Relaxed point defects in Ag2CO3 (P31c)

Each is one defect in a periodic cell, named by the atoms that it adds and removes. Nearby atoms may have rearranged, and its site needn't be the most stable one. Unless it was free, the lattice is the bulk crystal's, which may come from another functional.

One O vacancy (Ag36C18O53), relaxed in HSE06:
107
Lattice="9.2128 0 -6.7299 -4.6064 7.9785 -6.7299 4.6064 7.9785 6.7299" pbc="T T T"
C 4.648 7.945 -12.012
O 3.487 7.612 -8.957
C 4.609 8.153 -8.761
O 5.681 7.487 -8.724
Ag 5.886 5.224 -8.455
Ag 4.804 10.164 -8.273
Ag 1.357 8.262 -8.084
O 8.028 5.903 -7.505
O 1.112 6.015 -7.458
O 4.784 12.061 -7.299
Ag 7.525 2.923 -6.935
Ag 2.978 5.129 -6.795
Ag 7.873 7.973 -6.842
Ag -1.29 7.966 -6.746
Ag 7.501 13.054 -6.729
C 4.631 2.646 -6.583
O 4.768 3.919 -6.569
O 1.068 9.975 -6.514
O 8.054 10.091 -6.46
C 9.207 10.62 -6.476
C 0.009 10.689 -6.542
O 9.325 11.903 -6.424
Ag 3.057 10.959 -6.061
O 8.175 0.666 -5.329
O 4.502 6.684 -5.284
C 4.604 7.963 -5.285
O 5.757 8.517 -5.279
O 3.539 8.678 -5.292
O 9.172 14.65 -5.28
O -3.424 8.527 -5.239
Ag 6.262 15.658 -4.91
Ag -2.89 5.498 -4.822
Ag 6.306 5.611 -4.83
Ag 1.7 7.68 -4.792
Ag 5.966 10.643 -4.841
Ag 10.581 2.659 -4.645
O -1.02 4.546 -4.272
O 8.164 4.701 -4.267
O 10.382 4.817 -4.295
C 9.246 5.392 -4.289
O -0.039 6.535 -4.25
O 9.166 6.674 -4.308
C 4.598 13.28 -4.254
O 4.497 14.552 -4.303
O 1.199 4.698 -4.228
C 0.048 5.255 -4.247
O 3.527 12.561 -4.247
O 5.747 12.721 -4.214
Ag 7.781 2.403 -3.827
Ag -1.755 7.992 -3.39
O -1.179 11.169 -3.301
O 4.788 1.332 -3.199
Ag 7.454 8.065 -3.232
O 0.063 9.337 -3.211
C -0.044 10.612 -3.194
C 4.718 2.61 -3.137
O 3.571 3.185 -3.11
O 5.792 3.301 -3.115
O 9.252 9.41 -3.139
C 9.214 10.687 -3.12
O 1.02 11.339 -3.081
O 8.09 11.298 -3.125
O 10.308 11.355 -3.106
Ag 7.883 13.539 -3.137
Ag 3.342 5.372 -3.008
Ag 2.932 10.366 -2.868
O 3.471 7.377 -2.117
C 4.596 7.984 -2.089
O 4.626 9.267 -2.109
O 5.692 7.329 -2.044
Ag 10.643 8.215 -1.728
Ag 1.828 2.691 -1.562
Ag 6.016 5.05 -1.613
Ag 1.315 8.214 -1.557
Ag 6.424 10.639 -1.626
Ag 1.376 13.029 -1.41
O 0.039 4.05 -0.761
C -0.041 5.331 -0.761
O 8.098 5.876 -0.803
C 9.257 5.352 -0.716
O 1.031 6.029 -0.739
O 10.305 6.085 -0.719
O 4.714 12.02 -0.661
C 4.642 13.297 -0.688
O 3.502 13.878 -0.668
Ag 7.868 7.94 -0.12
Ag 2.891 5.184 0.035
O 3.457 2.154 0.144
O 10.279 9.872 0.141
O 8.071 10.099 0.147
Ag 3.005 10.874 0.068
O 4.71 3.987 0.213
O 1.057 9.897 0.195
O 4.515 6.716 1.418
C 4.645 7.987 1.417
O 5.813 8.515 1.425
O 3.6 8.737 1.417
Ag 1.723 7.765 1.864
Ag 5.94 10.607 1.919
Ag 6.269 5.574 1.953
Ag 3.093 10.348 3.534
Ag 3.34 5.338 3.748
Ag 7.544 8.119 3.676
O 3.537 7.329 4.615
O 5.753 7.279 4.647
C 4.659 7.946 4.626
O 4.685 9.223 4.614
